Relaxed structures from a DFT study of interstitial K at the 30° Shockley partial in Si (Fd-3m)

They can include metastable forms and reference structures, such as a clean host or a free molecule. Learned potentials proposed many of the starting structures, and made any amorphous part.

The defect in the perfect supercell (KSi576, charge +1), relaxed in r2SCAN:
577
Lattice="20.0042 -18.8602 0 20.0042 18.8602 0 0 0 15.3993" pbc="T T T"
Si 19.996 -16.505 0.002
Si 22.217 -15.722 0.004
Si 15.553 -13.359 0
Si 22.19 -13.364 0.012
Si 17.774 -12.574 0.001
Si 24.401 -12.571 0.029
Si 11.113 -10.216 0
Si 17.776 -10.218 0
Si 24.421 -10.212 0.007
Si 13.335 -9.432 0
Si 19.997 -9.43 0.001
Si 26.633 -9.402 0.028
Si 13.336 -7.076 0
Si 20.001 -7.073 0
Si 26.659 -7.047 0.007
Si 8.892 -6.29 0
Si 15.559 -6.292 0
Si 22.222 -6.284 0.001
Si 28.876 -6.241 0.029
Si 8.891 -3.933 0
Si 15.561 -3.936 0
Si 22.225 -3.927 0
Si 28.887 -3.892 0.012
Si 35.569 -3.917 0.002
Si 4.443 -3.152 0.001
Si 11.114 -3.151 0
Si 17.783 -3.147 0
Si 24.446 -3.136 0.001
Si 31.119 -3.13 0.004
Si 4.436 -0.797 0.001
Si 11.116 -0.794 0.001
Si 17.786 -0.79 0
Si 24.449 -0.78 0
Si 31.117 -0.775 0.002
Si 37.784 -0.783 0.001
Si 6.66 -0.019 0.001
Si 13.343 -0.02 0.005
Si 20.007 -0.001 0
Si 26.67 0.008 0.001
Si 33.341 0.006 0.001
Si 6.649 2.335 0.006
Si 13.354 2.333 0.009
Si 20.01 2.356 0
Si 26.672 2.364 0
Si 33.339 2.362 0.001
Si 8.88 3.092 0.017
Si 15.572 3.134 0.003
Si 22.231 3.145 0
Si 28.895 3.147 0
Si 35.561 3.145 0.001
Si 15.587 5.492 0.01
Si 22.233 5.502 0
Si 28.896 5.503 0
Si 17.802 6.287 0.005
Si 24.454 6.289 0
Si 31.117 6.288 0
Si 17.789 8.644 0.001
Si 24.452 8.646 0
Si 20.01 9.431 0
Si 26.674 9.43 0
Si 13.38 9.457 0.017
Si 13.35 11.813 0.007
Si 20.006 11.787 0.001
Si 26.673 11.787 0
Si 15.572 12.587 0.002
Si 22.229 12.571 0.001
Si 22.224 14.927 0.001
Si 17.786 15.721 0.001
Si 20.002 18.858 0.001
Si 8.842 5.43 0.08
Si 11.163 8.713 0.08
Si 11.223 6.209 0.182
Si 18.886 -15.719 1.927
Si 18.875 -13.362 1.93
Si 25.536 -13.368 1.937
Si 14.443 -12.574 1.925
Si 21.091 -12.573 1.936
Si 14.445 -10.217 1.925
Si 21.101 -10.216 1.93
Si 27.781 -10.214 1.926
Si 10.002 -9.431 1.924
Si 16.667 -9.433 1.925
Si 23.32 -9.427 1.934
Si 10.003 -7.075 1.925
Si 16.67 -7.077 1.924
Si 23.332 -7.068 1.927
Si 30.005 -7.046 1.937
Si 12.225 -6.292 1.924
Si 18.891 -6.288 1.925
Si 25.551 -6.271 1.934
Si 32.233 -6.274 1.931
Si 5.556 -3.933 1.926
Si 12.227 -3.935 1.925
Si 18.894 -3.931 1.925
Si 25.556 -3.915 1.929
Si 32.23 -3.918 1.928
Si 7.78 -3.15 1.926
Si 14.451 -3.155 1.926
Si 21.115 -3.143 1.925
Si 27.775 -3.12 1.936
Si 34.454 -3.137 1.927
Si 1.108 -0.788 1.926
Si 7.778 -0.794 1.927
Si 14.456 -0.801 1.929
Si 21.118 -0.786 1.924
Si 27.78 -0.768 1.93
Si 34.45 -0.781 1.926
Si 3.33 -0.005 1.927
Si 10.006 -0.021 1.931
Si 16.676 -0.007 1.926
Si 23.338 0.003 1.925
Si 30.005 0.008 1.927
Si 36.673 0.001 1.926
Si 10.007 2.333 1.941
Si 16.681 2.35 1.928
Si 3.324 2.351 1.928
Si 23.341 2.36 1.925
Si 30.006 2.364 1.926
Si 36.669 2.358 1.926
Si 5.547 3.135 1.93
Si 12.241 3.092 1.945
Si 18.901 3.141 1.926
Si 25.562 3.148 1.925
Si 32.228 3.147 1.926
Si 18.909 5.498 1.929
Si 25.564 5.504 1.924
Si 32.226 5.503 1.925
Si 14.501 6.289 1.945
Si 21.128 6.288 1.926
Si 27.786 6.289 1.924
Si 14.471 8.648 1.941
Si 21.122 8.645 1.925
Si 27.785 8.645 1.924
Si 16.69 9.433 1.931
Si 23.343 9.431 1.925
Si 16.677 11.792 1.927
Si 23.34 11.788 1.925
Si 18.899 12.576 1.926
Si 25.563 12.571 1.925
Si 18.894 14.932 1.926
Si 21.117 15.715 1.926
Si 29.999 -9.401 1.964
Si 7.75 6.284 1.964
Si 12.313 5.438 2.054
Si 11.112 -10.216 3.85
Si 13.334 -9.433 3.849
Si 13.336 -7.077 3.849
Si 15.559 -6.295 3.849
Si 15.563 -3.94 3.849
Si 17.783 -3.148 3.85
Si 17.788 -0.792 3.85
Si 20.008 -0.002 3.85
Si 20.012 2.355 3.85
Si 22.232 3.145 3.85
Si 22.239 5.502 3.849
Si 28.895 5.504 3.85
Si 24.457 6.29 3.849
Si 31.116 6.288 3.849
Si 24.454 8.646 3.849
Si 26.675 9.43 3.85
Si 26.674 11.786 3.85
Si 19.998 -16.505 3.851
Si 22.219 -15.719 3.852
Si 15.549 -13.36 3.851
Si 22.211 -13.362 3.854
Si 17.769 -12.574 3.853
Si 24.431 -12.573 3.858
Si 17.774 -10.218 3.851
Si 24.443 -10.215 3.851
Si 19.994 -9.429 3.853
Si 26.666 -9.426 3.851
Si 20 -7.072 3.851
Si 26.669 -7.067 3.851
Si 8.892 -6.291 3.85
Si 22.221 -6.284 3.852
Si 28.888 -6.269 3.858
Si 8.892 -3.935 3.851
Si 22.224 -3.927 3.851
Si 28.891 -3.913 3.854
Si 35.564 -3.926 3.851
Si 11.116 -3.156 3.852
Si 4.446 -3.146 3.85
Si 24.444 -3.135 3.853
Si 31.116 -3.135 3.852
Si 4.444 -0.789 3.851
Si 11.119 -0.801 3.854
Si 24.448 -0.779 3.851
Si 31.116 -0.779 3.851
Si 37.783 -0.785 3.85
Si 6.667 -0.006 3.851
Si 13.346 -0.026 3.857
Si 26.668 0.013 3.853
Si 33.339 0.004 3.851
Si 13.355 2.326 3.866
Si 6.664 2.351 3.852
Si 26.671 2.367 3.851
Si 33.337 2.36 3.85
Si 8.889 3.133 3.855
Si 15.571 3.135 3.853
Si 28.894 3.148 3.85
Si 35.559 3.144 3.851
Si 8.89 5.491 3.864
Si 15.595 5.494 3.866
Si 11.11 6.289 3.88
Si 17.809 6.287 3.858
Si 11.122 8.649 3.864
Si 17.798 8.645 3.855
Si 13.345 9.436 3.855
Si 20.017 9.433 3.852
Si 13.34 11.793 3.853
Si 20.009 11.789 3.851
Si 15.564 12.577 3.851
Si 22.231 12.574 3.85
Si 22.228 14.931 3.85
Si 17.783 15.718 3.851
Si 20.002 18.859 3.851
Si 18.887 -15.718 5.775
Si 18.881 -13.361 5.775
Si 25.553 -13.363 5.775
Si 14.44 -12.574 5.775
Si 21.101 -12.574 5.775
Si 14.442 -10.217 5.775
Si 21.109 -10.216 5.775
Si 27.781 -10.215 5.775
Si 10.002 -9.432 5.775
Si 16.664 -9.433 5.775
Si 23.332 -9.428 5.775
Si 30.003 -9.424 5.775
Si 10.003 -7.076 5.775
Si 16.669 -7.077 5.775
Si 23.334 -7.07 5.775
Si 30.006 -7.064 5.775
Si 12.226 -6.295 5.775
Si 18.89 -6.288 5.775
Si 25.556 -6.282 5.775
Si 32.23 -6.28 5.775
Si 5.558 -3.931 5.775
Si 12.229 -3.94 5.775
Si 18.893 -3.931 5.775
Si 25.558 -3.924 5.775
Si 32.229 -3.923 5.775
Si 14.453 -3.163 5.775
Si 7.781 -3.148 5.775
Si 21.113 -3.142 5.775
Si 27.777 -3.129 5.775
Si 34.452 -3.14 5.775
Si 1.109 -0.787 5.775
Si 7.78 -0.792 5.775
Si 14.461 -0.81 5.775
Si 21.117 -0.786 5.775
Si 27.78 -0.774 5.775
Si 34.45 -0.783 5.775
Si 3.332 -0.003 5.775
Si 10.004 -0.011 5.775
Si 16.678 -0.009 5.775
Si 23.337 0.006 5.775
Si 30.004 0.006 5.775
Si 36.672 0.001 5.775
Si 10.006 2.346 5.775
Si 16.684 2.348 5.775
Si 3.329 2.354 5.775
Si 23.341 2.362 5.775
Si 30.005 2.362 5.775
Si 36.669 2.357 5.775
Si 5.551 3.14 5.775
Si 12.229 3.131 5.775
Si 18.904 3.14 5.775
Si 32.227 3.146 5.775
Si 25.561 3.151 5.775
Si 12.238 5.491 5.775
Si 18.921 5.497 5.775
Si 25.564 5.506 5.775
Si 32.224 5.502 5.775
Si 7.772 6.287 5.775
Si 14.461 6.287 5.775
Si 21.136 6.289 5.775
Si 27.786 6.289 5.775
Si 14.459 8.645 5.775
Si 21.127 8.645 5.775
Si 27.785 8.645 5.775
Si 16.681 9.433 5.775
Si 23.347 9.432 5.775
Si 16.675 11.79 5.775
Si 23.342 11.789 5.775
Si 18.898 12.575 5.775
Si 25.564 12.573 5.775
Si 18.894 14.932 5.775
Si 21.117 15.716 5.775
Si 19.998 -16.505 7.699
Si 22.219 -15.719 7.698
Si 15.549 -13.36 7.698
Si 22.211 -13.362 7.696
Si 17.769 -12.574 7.697
Si 24.431 -12.573 7.692
Si 11.112 -10.216 7.7
Si 17.774 -10.218 7.698
Si 24.443 -10.215 7.699
Si 13.334 -9.433 7.7
Si 19.994 -9.429 7.696
Si 26.667 -9.426 7.699
Si 13.336 -7.077 7.701
Si 20 -7.072 7.699
Si 26.669 -7.067 7.699
Si 8.892 -6.291 7.7
Si 15.559 -6.295 7.701
Si 22.221 -6.284 7.698
Si 28.888 -6.269 7.692
Si 8.892 -3.935 7.699
Si 15.563 -3.94 7.701
Si 22.224 -3.927 7.699
Si 28.891 -3.913 7.696
Si 35.564 -3.926 7.699
Si 11.116 -3.156 7.698
Si 4.446 -3.146 7.699
Si 17.783 -3.148 7.7
Si 24.444 -3.135 7.696
Si 31.116 -3.135 7.698
Si 4.444 -0.789 7.699
Si 11.119 -0.801 7.695
Si 17.788 -0.792 7.7
Si 24.448 -0.779 7.698
Si 31.116 -0.779 7.699
Si 37.783 -0.785 7.699
Si 6.667 -0.006 7.699
Si 13.346 -0.027 7.692
Si 20.008 -0.002 7.7
Si 26.668 0.013 7.697
Si 33.339 0.004 7.699
Si 13.355 2.326 7.683
Si 6.665 2.351 7.697
Si 20.012 2.355 7.7
Si 26.671 2.367 7.699
Si 33.337 2.36 7.699
Si 8.889 3.133 7.694
Si 15.571 3.135 7.697
Si 22.232 3.145 7.7
Si 28.894 3.148 7.7
Si 35.559 3.144 7.699
Si 8.89 5.491 7.686
Si 15.595 5.494 7.683
Si 22.239 5.502 7.701
Si 28.895 5.504 7.7
Si 11.11 6.289 7.67
Si 17.809 6.287 7.692
Si 24.457 6.29 7.701
Si 31.116 6.288 7.7
Si 11.122 8.648 7.686
Si 17.798 8.645 7.695
Si 24.454 8.646 7.701
Si 13.345 9.436 7.695
Si 20.017 9.433 7.698
Si 26.675 9.43 7.7
Si 13.34 11.794 7.697
Si 20.009 11.789 7.699
Si 26.674 11.786 7.7
Si 15.563 12.577 7.699
Si 22.231 12.574 7.7
Si 22.228 14.931 7.699
Si 17.783 15.718 7.699
Si 20.002 18.859 7.699
Si 12.313 5.438 9.495
Si 18.886 -15.719 9.623
Si 18.875 -13.362 9.62
Si 25.536 -13.368 9.613
Si 14.443 -12.574 9.625
Si 21.091 -12.573 9.614
Si 14.445 -10.217 9.625
Si 21.101 -10.216 9.62
Si 27.781 -10.214 9.624
Si 10.002 -9.431 9.625
Si 16.667 -9.433 9.625
Si 23.32 -9.427 9.616
Si 29.999 -9.401 9.586
Si 10.003 -7.075 9.625
Si 16.67 -7.077 9.626
Si 23.332 -7.068 9.623
Si 30.005 -7.046 9.613
Si 12.225 -6.291 9.625
Si 18.891 -6.288 9.625
Si 25.551 -6.271 9.616
Si 32.233 -6.274 9.619
Si 5.556 -3.933 9.624
Si 12.227 -3.935 9.625
Si 18.894 -3.931 9.625
Si 25.556 -3.915 9.62
Si 32.23 -3.918 9.622
Si 7.78 -3.15 9.624
Si 14.451 -3.155 9.624
Si 21.115 -3.143 9.625
Si 27.775 -3.12 9.614
Si 34.454 -3.137 9.623
Si 1.108 -0.788 9.623
Si 7.778 -0.794 9.622
Si 14.456 -0.801 9.621
Si 21.118 -0.786 9.625
Si 27.78 -0.768 9.62
Si 34.45 -0.781 9.623
Si 3.33 -0.005 9.623
Si 10.006 -0.021 9.618
Si 16.676 -0.007 9.624
Si 23.338 0.003 9.625
Si 30.005 0.008 9.623
Si 36.673 0.001 9.623
Si 10.007 2.333 9.609
Si 16.681 2.35 9.622
Si 3.324 2.352 9.622
Si 23.341 2.36 9.625
Si 30.006 2.364 9.624
Si 36.669 2.358 9.624
Si 5.547 3.135 9.619
Si 12.241 3.092 9.605
Si 18.901 3.141 9.624
Si 25.562 3.148 9.625
Si 32.228 3.147 9.624
Si 18.909 5.498 9.621
Si 25.564 5.504 9.626
Si 32.226 5.503 9.625
Si 7.75 6.283 9.586
Si 14.501 6.289 9.605
Si 21.128 6.288 9.624
Si 27.786 6.289 9.626
Si 14.471 8.648 9.609
Si 21.122 8.645 9.625
Si 27.785 8.645 9.625
Si 16.69 9.433 9.619
Si 23.343 9.431 9.625
Si 16.677 11.792 9.623
Si 23.34 11.788 9.624
Si 18.899 12.576 9.624
Si 25.563 12.571 9.624
Si 18.894 14.932 9.623
Si 21.116 15.715 9.624
Si 11.223 6.209 11.367
Si 19.996 -16.505 11.548
Si 22.217 -15.722 11.546
Si 15.553 -13.359 11.549
Si 22.19 -13.364 11.537
Si 17.774 -12.574 11.549
Si 24.401 -12.571 11.521
Si 11.113 -10.216 11.55
Si 17.776 -10.218 11.549
Si 24.421 -10.212 11.542
Si 13.335 -9.432 11.55
Si 19.997 -9.43 11.548
Si 26.633 -9.402 11.523
Si 13.336 -7.076 11.55
Si 20.001 -7.073 11.549
Si 26.659 -7.047 11.543
Si 8.892 -6.29 11.55
Si 15.559 -6.292 11.55
Si 22.222 -6.284 11.549
Si 28.876 -6.241 11.521
Si 8.891 -3.933 11.549
Si 22.225 -3.927 11.549
Si 28.887 -3.892 11.537
Si 35.568 -3.917 11.548
Si 4.443 -3.152 11.549
Si 11.114 -3.151 11.55
Si 17.783 -3.147 11.55
Si 24.446 -3.136 11.548
Si 31.119 -3.13 11.546
Si 4.436 -0.797 11.548
Si 11.116 -0.794 11.549
Si 17.786 -0.79 11.549
Si 24.449 -0.78 11.549
Si 31.117 -0.775 11.548
Si 37.784 -0.783 11.549
Si 6.66 -0.019 11.548
Si 13.343 -0.02 11.545
Si 20.007 -0.001 11.55
Si 26.67 0.008 11.549
Si 33.341 0.006 11.549
Si 6.649 2.335 11.543
Si 13.354 2.333 11.54
Si 20.01 2.356 11.549
Si 26.672 2.364 11.55
Si 33.339 2.362 11.549
Si 8.88 3.092 11.533
Si 15.572 3.134 11.547
Si 22.231 3.145 11.55
Si 28.895 3.147 11.55
Si 35.561 3.145 11.549
Si 8.842 5.43 11.47
Si 15.587 5.492 11.54
Si 17.802 6.287 11.545
Si 31.117 6.288 11.55
Si 17.789 8.644 11.549
Si 24.452 8.646 11.55
Si 11.163 8.713 11.47
Si 20.01 9.431 11.55
Si 26.674 9.43 11.55
Si 13.38 9.457 11.533
Si 13.35 11.813 11.543
Si 20.007 11.787 11.549
Si 26.673 11.787 11.55
Si 15.572 12.587 11.549
Si 22.229 12.571 11.549
Si 22.224 14.927 11.549
Si 17.786 15.721 11.549
Si 20.002 18.858 11.548
Si 15.561 -3.936 11.55
Si 22.233 5.502 11.55
Si 28.896 5.503 11.55
Si 24.454 6.289 11.55
Si 18.89 -15.716 13.474
Si 18.883 -13.36 13.474
Si 25.394 -13.419 13.475
Si 14.444 -12.574 13.474
Si 21.102 -12.572 13.474
Si 14.445 -10.217 13.474
Si 21.104 -10.215 13.474
Si 27.685 -10.147 13.475
Si 10.003 -9.431 13.475
Si 16.667 -9.432 13.474
Si 23.324 -9.425 13.475
Si 30.006 -9.197 13.475
Si 10.003 -7.074 13.475
Si 16.67 -7.076 13.475
Si 23.332 -7.068 13.475
Si 30.006 -6.895 13.475
Si 12.225 -6.291 13.475
Si 18.891 -6.288 13.475
Si 25.551 -6.274 13.475
Si 32.264 -6.242 13.475
Si 5.556 -3.933 13.475
Si 12.226 -3.935 13.475
Si 18.894 -3.931 13.475
Si 25.557 -3.918 13.474
Si 32.244 -3.893 13.474
Si 14.45 -3.152 13.475
Si 7.779 -3.149 13.475
Si 21.115 -3.142 13.475
Si 27.778 -3.13 13.475
Si 34.466 -3.123 13.475
Si 1.099 -0.797 13.474
Si 7.778 -0.793 13.474
Si 14.454 -0.796 13.474
Si 21.117 -0.785 13.474
Si 27.782 -0.774 13.475
Si 34.456 -0.77 13.475
Si 3.32 -0.021 13.474
Si 10.003 -0.009 13.474
Si 16.674 -0.006 13.475
Si 23.338 0.004 13.475
Si 30.006 0.006 13.475
Si 36.678 0.007 13.475
Si 3.306 2.331 13.474
Si 10.003 2.35 13.474
Si 16.679 2.351 13.474
Si 23.341 2.36 13.475
Si 30.006 2.362 13.475
Si 36.673 2.362 13.474
Si 5.527 3.095 13.474
Si 12.246 3.093 13.475
Si 18.9 3.142 13.475
Si 25.562 3.148 13.475
Si 32.228 3.146 13.475
Si 12.32 5.432 13.474
Si 18.904 5.499 13.475
Si 25.564 5.504 13.475
Si 32.227 5.502 13.474
Si 7.56 6.209 13.475
Si 14.501 6.282 13.474
Si 21.124 6.288 13.475
Si 27.785 6.289 13.475
K 9.998 7.076 13.474
Si 14.453 8.645 13.475
Si 21.12 8.645 13.475
Si 27.785 8.645 13.475
Si 16.677 9.431 13.475
Si 23.342 9.431 13.475
Si 16.674 11.79 13.475
Si 23.34 11.787 13.475
Si 18.896 12.572 13.475
Si 25.562 12.571 13.475
Si 18.89 14.929 13.475
Si 21.112 15.709 13.475
